Relaxed structures from a DFT study of a free-standing (011) film of 3 cation layers cut from non-polar orthorhombic (Pbcn) Hf0.5Zr0.5O2; indexed on a 4.9 × 5.7 × 5.2 Å cell, Hf and Zr in alternate planes, bare

They can include metastable forms, forms that only their symmetry keeps from distorting, and reference structures, such as a clean host or a free molecule. Many lattices were held, and may come from another functional. Learned potentials proposed many of the starting structures, and made any amorphous part.

A film (3 Hf, 12 O and 3 Zr atoms), relaxed in r2SCAN+rVV10:
18
Lattice="4.9491 0 0 0 7.7174 0 0 0 19.7" pbc="T T F"
O 4.493 2.098 6.999
O 4.028 5.038 7.53
Zr 3.108 3.392 7.617
O 1.05 7.232 8.081
Hf 0.067 1.141 8.719
O 1.541 4.113 8.941
Zr 0.248 5.733 9
O 3.653 2.595 9.298
O 3.843 7.469 9.591
O 1.324 1.57 10.206
O 3.895 4.776 10.675
Hf 2.347 3.264 10.863
O 1.093 6.482 10.952
Zr 2.72 0.129 11.226
O 3.265 1.875 11.907
Hf 4.919 5.451 12.162
O 1.312 4.026 12.382
O 3.549 6.789 12.701

A film (3 Hf, 12 O and 3 Zr atoms), relaxed in r2SCAN+rVV10:
18
Lattice="4.9491 0 0 0 7.7174 0 0 0 19.5" pbc="T T F"
O 0.956 2.287 7.011
O 3.787 5.002 7.216
Zr 2.422 3.548 7.483
O 0.855 7.19 7.832
Hf 0.167 1.209 8.499
O 3.473 2.474 8.688
Zr 4.809 5.775 8.703
O 1.416 4.335 8.984
O 3.736 7.477 9.382
O 1.259 1.588 10.081
O 3.875 4.691 10.458
Hf 2.35 3.254 10.697
O 1.002 6.568 10.787
Zr 2.681 0.097 11.034
O 3.351 1.86 11.621
Hf 4.916 5.438 11.929
O 1.327 4.011 12.182
O 3.498 6.713 12.489

A film (3 Hf, 12 O and 3 Zr atoms), relaxed in r2SCAN+rVV10:
18
Lattice="4.9491 0 0 0 7.7174 0 0 0 19.3" pbc="T T F"
O 0.612 7.477 7.005
O 3.564 2.621 7.416
O 1.333 4.377 7.688
Zr 0.144 5.89 8.033
Hf 4.622 1.157 8.078
O 3.5 7.296 8.577
Hf 2.468 3.373 8.918
O 1.244 1.679 9.255
O 3.909 4.718 9.489
O 1.008 6.435 9.795
O 3.707 1.777 10.029
Zr 2.486 0.034 10.393
O 1.442 3.88 10.705
Hf 4.804 5.259 11.179
Zr 0.32 2.29 11.27
O 3.675 6.801 11.611
O 1.423 0.839 11.902
O 4.341 3.718 12.295
